Relaxed crystal structures

Fe3BeSi2 (P-3m1), relaxed in r2SCAN:
{"group": "P-3m1", "cell": {"a": 3.801, "c": 4.679}, "sites": [["Be", "1a", 0, 0, 0], ["Fe", "1b", 0, 0, 0.5], ["Fe", "2d", "1/3", "2/3", 0.8285], ["Si", "2d", "1/3", "2/3", 0.3184]]}

Fe3BeSi2 (P-3m1), relaxed in PBEsol:
{"group": "P-3m1", "cell": {"a": 3.797, "c": 4.674}, "sites": [["Be", "1a", 0, 0, 0], ["Fe", "1b", 0, 0, 0.5], ["Fe", "2d", "1/3", "2/3", 0.8294], ["Si", "2d", "1/3", "2/3", 0.3184]]}

Cr8FeSi3 (P42/mmc), relaxed in r2SCAN:
{"group": "P4_2/mmc", "cell": {"a": 4.474, "c": 13.507}, "sites": [["Fe", "2e", 0, 0, 0.25], ["Cr", "4g", 0, 0, 0.0802], ["Cr", "4k", 0.2495, 0.5, 0.5], ["Cr", "8p", 0.5, 0.25, 0.3345], ["Si", "2c", 0, 0.5, 0], ["Si", "4i", 0, 0.5, 0.3327]]}

FeCo2Be2Si (P-3m1), relaxed in r2SCAN:
{"group": "P-3m1", "cell": {"a": 3.75, "c": 4.578}, "sites": [["Si", "1a", 0, 0, 0], ["Fe", "1b", 0, 0, 0.5], ["Co", "2d", "1/3", "2/3", 0.8298], ["Be", "2d", "1/3", "2/3", 0.3358]]}

WTcSi (Pnma), relaxed in r2SCAN:
{"group": "Pnma", "cell": {"a": 5.958, "b": 3.96, "c": 7.238}, "sites": [["W", "4c", 0.025, 0.25, 0.1835], ["Tc", "4c", 0.1583, 0.25, 0.5543], ["Si", "4c", 0.2616, 0.25, 0.8736]]}

WReSi (Pnma), relaxed in r2SCAN:
{"group": "Pnma", "cell": {"a": 5.9, "b": 4.04, "c": 7.25}, "sites": [["W", "4c", 0.0205, 0.25, 0.1827], ["Re", "4c", 0.1563, 0.25, 0.552], ["Si", "4c", 0.2555, 0.25, 0.8733]]}

W5Si (P4/nmm), relaxed in r2SCAN:
{"group": "P4/nmm", "origin": 2, "cell": {"a": 3.177, "c": 18.172}, "sites": [["Si", "2c", 0.25, 0.25, 0.0382], ["W", "2c", 0.25, 0.25, 0.8921], ["W", "2c", 0.25, 0.25, 0.1965], ["W", "2c", 0.25, 0.25, 0.7171], ["W", "2c", 0.25, 0.25, 0.3689], ["W", "2c", 0.25, 0.25, 0.5431]]}

W5Si (P4/mmm), relaxed in r2SCAN:
{"group": "P4/mmm", "cell": {"a": 3.196, "c": 8.979}, "sites": [["Si", "1a", 0, 0, 0], ["W", "2h", 0.5, 0.5, 0.1558], ["W", "2g", 0, 0, 0.3264], ["W", "1d", 0.5, 0.5, 0.5]]}

W4MoSi (P4/nmm), relaxed in r2SCAN:
{"group": "P4/nmm", "origin": 2, "cell": {"a": 3.175, "c": 18.156}, "sites": [["Si", "2c", 0.25, 0.25, 0.0382], ["Mo", "2c", 0.25, 0.25, 0.8922], ["W", "2c", 0.25, 0.25, 0.1959], ["W", "2c", 0.25, 0.25, 0.7175], ["W", "2c", 0.25, 0.25, 0.3686], ["W", "2c", 0.25, 0.25, 0.5432]]}

W19MoSi4 (P4/mmm), relaxed in r2SCAN:
{"group": "P4/mmm", "cell": {"a": 3.175, "c": 36.362}, "sites": [["Mo", "1a", 0, 0, 0], ["Si", "2h", 0.5, 0.5, 0.0356], ["Si", "2g", 0, 0, 0.0731], ["W", "2h", 0.5, 0.5, 0.1079], ["W", "2g", 0, 0, 0.1525], ["W", "2h", 0.5, 0.5, 0.1956], ["W", "2g", 0, 0, 0.2387], ["W", "2h", 0.5, 0.5, 0.2825], ["W", "2g", 0, 0, 0.3258], ["W", "2h", 0.5, 0.5, 0.3696], ["W", "2g", 0, 0, 0.4129], ["W", "2h", 0.5, 0.5, 0.4565], ["W", "1b", 0, 0, 0.5]]}

W19MoSi4 (P4/mmm), relaxed in PBEsol:
{"group": "P4/mmm", "cell": {"a": 3.16, "c": 36.25}, "sites": [["Mo", "1a", 0, 0, 0], ["Si", "2h", 0.5, 0.5, 0.0358], ["Si", "2g", 0, 0, 0.0735], ["W", "2h", 0.5, 0.5, 0.1084], ["W", "2g", 0, 0, 0.1532], ["W", "2h", 0.5, 0.5, 0.1961], ["W", "2g", 0, 0, 0.239], ["W", "2h", 0.5, 0.5, 0.2828], ["W", "2g", 0, 0, 0.3261], ["W", "2h", 0.5, 0.5, 0.3698], ["W", "2g", 0, 0, 0.413], ["W", "2h", 0.5, 0.5, 0.4566], ["W", "1b", 0, 0, 0.5]]}

W6TcSi2 (I4/mmm), relaxed in r2SCAN:
{"group": "I4/mmm", "cell": {"a": 3.164, "c": 26.816}, "sites": [["Tc", "2a", 0, 0, 0], ["W", "4e", 0, 0, 0.4417], ["W", "4e", 0, 0, 0.1157], ["W", "4e", 0, 0, 0.3232], ["Si", "4e", 0, 0, 0.2242]]}

W19MoSi4 (P4mm), relaxed in r2SCAN:
{"group": "P4mm", "cell": {"a": 3.176, "c": 36.343}, "sites": [["Si", "1a", 0, 0, 0.0191], ["Mo", "1b", 0.5, 0.5, 0.0537], ["W", "1a", 0, 0, 0.0978], ["W", "1b", 0.5, 0.5, 0.1411], ["W", "1a", 0, 0, 0.184], ["W", "1b", 0.5, 0.5, 0.2281], ["W", "1a", 0, 0, 0.2712], ["W", "1b", 0.5, 0.5, 0.3153], ["W", "1a", 0, 0, 0.3582], ["W", "1b", 0.5, 0.5, 0.4014], ["W", "1a", 0, 0, 0.4457], ["Si", "1b", 0.5, 0.5, 0.4806], ["Si", "1a", 0, 0, 0.5188], ["W", "1b", 0.5, 0.5, 0.5537], ["W", "1a", 0, 0, 0.5981], ["W", "1b", 0.5, 0.5, 0.6413], ["W", "1a", 0, 0, 0.6842], ["W", "1b", 0.5, 0.5, 0.7283], ["W", "1a", 0, 0, 0.7714], ["W", "1b", 0.5, 0.5, 0.8155], ["W", "1a", 0, 0, 0.8584], ["W", "1b", 0.5, 0.5, 0.9017], ["W", "1a", 0, 0, 0.9459], ["Si", "1b", 0.5, 0.5, 0.9809]]}

W19MoSi4 (Pmmm), relaxed in r2SCAN:
{"group": "Pmmm", "cell": {"a": 4.969, "b": 4.968, "c": 14.898}, "sites": [["Mo", "1a", 0, 0, 0], ["Si", "2t", 0.5, 0.5, 0.1653], ["Si", "2q", 0, 0, 0.3341], ["W", "1h", 0.5, 0.5, 0.5], ["W", "4w", 0.2506, 0, 0.1687], ["W", "2j", 0.2489, 0, 0.5], ["W", "2o", 0.5, 0.2513, 0], ["W", "4v", 0.5, 0.2495, 0.3311], ["W", "2r", 0, 0.5, 0.0836], ["W", "2r", 0, 0.5, 0.2499], ["W", "2r", 0, 0.5, 0.4162]]}
